Relaxed structures from a DFT study of an O vacancy holding one H in amorphous InGaZnO4 (cooled at 270 K/ps)

They can include metastable forms and reference structures, such as a clean host or a free molecule. Learned potentials proposed many of the starting structures, and made any amorphous part.

A periodic cell (Ga24HIn24O95Zn24, charge +1), relaxed in r2SCAN:
168
Lattice="13.0612 0 0 0 13.0612 0 0 0 13.0612" pbc="T T T"
In 2.198 12.274 0.145
O 9.387 6.02 0.246
Ga 1.272 2.667 0.305
O 2.109 4.36 0.259
In 7.433 7.095 0.426
O 12.5 2.105 0.499
Ga 6.487 4.003 0.515
O 10.777 9.902 0.566
O 8.469 8.864 0.747
In 11.344 6.014 0.947
O 3.507 10.899 0.914
Ga 12.08 11.126 0.873
O 5.681 8.444 1.089
O 7.949 12.206 1.115
O 11.08 12.664 1.062
In 6.974 10.332 1.318
O 5.1 3.996 1.726
Ga 11.531 1.238 1.836
O 7.816 3.895 1.802
In 5.743 0.192 1.988
O 11.614 7.715 2.011
O 1.529 12.881 2.028
O 1.645 2.764 2.2
In 3.114 4.438 2.23
O 11.342 4.382 2.181
In 9.835 8.962 2.328
O 0.079 10.501 2.299
O 3.291 8.331 2.385
O 9.811 1.615 2.504
Zn 9.545 3.658 2.535
O 6.81 6.681 2.57
Ga 5.054 7.506 2.626
O 5.658 11.307 2.649
Zn 8.662 13.01 2.639
O 4.166 1.322 2.686
O 1.337 5.484 2.847
Ga 2.38 1.222 2.865
In 3.952 10.238 2.931
Zn 6.566 4.804 3.003
Ga 12.656 8.846 2.965
In 0.032 3.872 3.166
O 8.111 9.999 3.215
O 12.375 1.713 3.42
O 4.158 6.05 3.415
O 7.002 0.739 3.567
In 1.001 11.79 3.709
In 2.282 7.073 3.877
O 11.207 9.613 3.915
O 9.249 7.641 3.975
Zn 7.417 8.114 3.957
O 5.506 8.725 4.032
Zn 4.834 2.497 4.116
O 0.695 8.311 4.255
O 3.248 3.614 4.393
O 9.431 12.456 4.375
O 1.734 0.726 4.546
O 2.789 11.029 4.45
O 9.642 3.608 4.625
In 9.736 1.466 4.704
O 6.148 3.951 4.682
Zn 10.965 11.362 4.787
In 7.948 10.87 5.127
O 12.61 12.35 5.128
Ga 13.027 1.412 5.193
Ga 10.241 8.514 5.221
O 0.022 3.508 5.258
Ga 6.572 0.625 5.388
In 4.537 5.222 5.387
O 4.804 1.104 5.515
Zn 7.9 3.724 5.571
O 2.363 5.844 5.739
O 3.24 8.292 5.684
Zn 11.173 3.801 5.899
Ga 5.272 8.602 5.908
O 8.016 1.694 5.967
Zn 12.998 8.362 6.04
O 9.778 10.181 5.987
O 11.31 1.644 6.125
O 11.346 7.395 6.067
O 7.211 9.056 6.128
In 1.995 3.798 6.16
Ga 2.78 10.14 6.153
In 3.063 0.381 6.284
H 1.235 9.717 6.253
O 6.801 12.106 6.314
O 5.498 6.805 6.385
O 4.58 10.19 6.696
O 1.443 1.727 6.803
Ga 2.52 7.172 7.016
Zn 0.027 11.722 6.957
O 1.99 11.809 7.08
O 4.021 4.087 7.159
O 7.687 4.518 7.301
O 12.235 9.937 7.291
O 10.681 4.688 7.532
O 0.826 7.513 7.574
Zn 5.919 3.92 7.785
Zn 10.875 6.705 7.765
Ga 7.994 8.767 7.819
Zn 10.51 10.767 7.829
Zn 5.615 11.408 7.785
Zn 7.887 1.391 7.969
O 6.135 2.046 8.017
In 10.834 1.198 8.2
O 9.116 7.359 8.208
O 11.774 12.395 8.23
O 4.165 12.859 8.234
O 1.375 4.026 8.311
Zn 5.558 6.739 8.352
Ga 9.07 4.395 8.485
O 3.521 6.771 8.498
O 9.059 13.047 8.51
Ga 1.008 2.165 8.578
O 8.899 10.165 8.646
In 0.498 9.24 8.7
O 12.292 2.561 8.812
Zn 12.418 4.487 8.771
O 9.272 2.578 8.916
O 6.509 8.322 8.858
O 2.578 9.56 8.958
Ga 4.855 1.35 9.051
In 3.29 4.631 9.177
In 2.524 11.735 9.201
O 5.442 5.035 9.391
O 11.822 6.154 9.426
O 1.336 0.641 9.567
O 3.52 2.476 9.68
O 6.269 10.981 9.73
In 8.316 11.737 9.922
O 0.611 11.057 10.002
O 8.574 5.209 10.144
Zn 8.874 7.243 10.119
Zn 12.642 12.7 10.062
In 2.963 7.851 10.247
O 5.892 0.65 10.402
O 0.039 8.533 10.618
Ga 6.336 9.147 10.572
Zn 9.549 1.806 10.726
O 2.274 5.827 10.684
Zn 6.665 4.843 10.811
O 11.427 0.857 10.884
Zn 2.599 1.35 10.937
Ga 11.986 7.123 10.945
O 4.793 8.276 11.116
O 3.191 12.219 11.184
O 10.379 7.888 11.304
O 7.818 8.322 11.373
O 8.422 0.481 11.525
O 0.569 3.29 11.488
Ga 0.837 9.941 11.521
In 5.234 12.029 11.474
O 9.336 10.965 11.551
Ga 12.016 2.394 11.744
O 10.398 3.239 11.723
Ga 6.802 1.329 11.873
Zn 9.411 4.802 11.882
Ga 1.17 5.068 11.914
O 6.912 3.12 11.99
O 2.303 8.963 11.97
Ga 9.504 9.258 12.207
O 12.661 6.043 12.328
O 6.008 10.367 12.36
O 6.446 5.584 12.583
O 0.375 11.272 12.684
O 2.253 1.251 12.762
In 4.157 9.201 12.926
Zn 9.417 12.371 12.896
O 5.646 0.46 13.018

A periodic cell (Ga24HIn24O95Zn24, charge +1), relaxed in HSE06:
168
Lattice="13.0612 0 0 0 13.0612 0 0 0 13.0612" pbc="T T T"
In 2.189 12.268 0.143
Ga 1.273 2.669 0.306
O 2.103 4.362 0.27
O 9.405 6.013 0.266
O 12.499 2.123 0.512
Ga 6.483 4.009 0.514
In 7.452 7.063 0.504
O 10.735 9.94 0.571
O 8.452 8.849 0.741
O 3.466 10.865 0.893
Ga 12.077 11.122 0.87
In 11.356 6.031 0.955
O 5.66 8.434 1.094
O 7.977 12.163 1.122
O 11.104 12.674 1.053
In 6.964 10.324 1.315
O 5.084 4.026 1.704
Ga 11.531 1.24 1.836
O 7.806 3.905 1.807
In 5.712 0.187 2.007
O 11.624 7.751 1.971
O 1.574 12.871 2.038
O 1.653 2.767 2.2
In 3.111 4.44 2.234
O 11.353 4.411 2.197
In 9.831 8.984 2.309
O 0.065 10.517 2.311
O 3.277 8.318 2.415
O 9.819 1.613 2.522
Zn 9.546 3.665 2.542
O 6.796 6.678 2.586
Ga 5.039 7.509 2.638
O 5.619 11.295 2.598
Zn 8.653 13.01 2.636
O 4.168 1.338 2.707
Ga 2.382 1.229 2.874
O 1.346 5.473 2.86
In 3.924 10.228 2.898
Zn 6.531 4.79 3
Ga 12.655 8.854 2.962
In 0.038 3.872 3.16
O 8.101 9.999 3.216
O 12.398 1.715 3.402
O 4.152 6.046 3.425
O 6.988 0.706 3.563
In 1.007 11.799 3.703
In 2.273 7.067 3.884
O 9.259 7.654 3.938
O 11.2 9.614 3.896
Zn 7.419 8.115 3.957
O 5.502 8.726 4.029
Zn 4.811 2.495 4.166
O 0.677 8.29 4.252
O 3.237 3.621 4.408
O 2.777 11.008 4.424
O 9.429 12.461 4.377
O 1.732 0.727 4.552
O 9.627 3.595 4.634
In 9.719 1.462 4.71
O 6.131 3.958 4.693
Zn 10.967 11.365 4.763
In 7.966 10.856 5.128
O 12.618 12.344 5.113
Ga 13.024 1.42 5.173
O 0.022 3.503 5.247
Ga 10.243 8.512 5.192
Ga 6.57 0.597 5.382
In 4.526 5.229 5.393
O 4.803 1.075 5.53
Zn 7.884 3.717 5.579
O 2.357 5.848 5.745
O 3.237 8.287 5.683
Zn 11.165 3.8 5.894
Ga 5.272 8.601 5.896
O 8.001 1.678 5.959
Zn 12.99 8.336 6.042
O 9.791 10.174 5.968
O 11.305 1.636 6.105
O 11.326 7.399 6.064
O 7.224 9.042 6.111
Ga 2.789 10.139 6.129
In 1.989 3.81 6.163
In 3.055 0.394 6.302
H 1.249 9.732 6.276
O 6.807 12.081 6.295
O 5.48 6.808 6.383
O 4.579 10.179 6.691
O 1.466 1.748 6.797
Zn 0.038 11.719 6.944
Ga 2.524 7.177 7.017
O 2.006 11.821 7.081
O 4.017 4.104 7.16
O 7.687 4.495 7.316
O 12.257 9.935 7.301
O 10.678 4.688 7.533
O 0.837 7.528 7.575
Zn 5.91 3.909 7.806
Zn 10.858 6.7 7.763
Ga 7.991 8.764 7.811
Zn 10.527 10.747 7.814
Zn 5.609 11.406 7.777
Zn 7.897 1.409 7.969
O 6.136 2.038 8.046
In 10.841 1.196 8.182
O 9.11 7.365 8.212
O 11.778 12.403 8.216
O 4.165 12.858 8.249
O 1.383 4.025 8.313
Zn 5.545 6.747 8.35
O 9.065 0.005 8.538
Ga 9.073 4.388 8.492
O 3.509 6.771 8.504
Ga 1.01 2.168 8.564
O 8.895 10.177 8.607
In 0.519 9.246 8.7
O 12.297 2.557 8.769
Zn 12.418 4.487 8.769
O 6.5 8.336 8.836
O 9.294 2.576 8.909
O 2.579 9.564 8.992
Ga 4.856 1.344 9.073
In 3.291 4.629 9.18
In 2.531 11.734 9.206
O 5.435 5.043 9.396
O 11.823 6.156 9.43
O 1.347 0.652 9.554
O 3.533 2.483 9.694
O 6.287 10.993 9.738
In 8.332 11.723 9.907
O 0.629 11.065 10.008
Zn 12.653 12.712 10.04
O 8.578 5.205 10.148
Zn 8.888 7.244 10.123
In 2.979 7.843 10.251
O 5.869 0.653 10.439
Ga 6.344 9.16 10.548
O 0.027 8.55 10.606
Zn 9.57 1.789 10.722
O 2.29 5.819 10.693
Zn 6.661 4.845 10.815
O 11.453 0.878 10.878
Zn 2.597 1.349 10.935
Ga 11.992 7.13 10.945
O 4.802 8.296 11.098
O 3.2 12.215 11.186
O 10.384 7.88 11.325
O 7.842 8.379 11.329
O 8.42 0.49 11.534
O 0.559 3.306 11.504
Ga 0.858 9.931 11.513
O 9.357 10.967 11.522
In 5.236 12.033 11.49
O 10.394 3.234 11.731
Ga 12.013 2.405 11.764
Ga 6.806 1.324 11.892
Zn 9.413 4.801 11.89
Ga 1.176 5.076 11.925
O 6.876 3.116 12
O 2.311 8.935 11.962
Ga 9.478 9.258 12.187
O 12.668 6.056 12.334
O 5.991 10.376 12.371
O 6.491 5.595 12.591
O 0.388 11.237 12.697
O 2.225 1.237 12.756
In 4.171 9.199 12.905
Zn 9.417 12.351 12.89
O 5.671 0.443 13.046
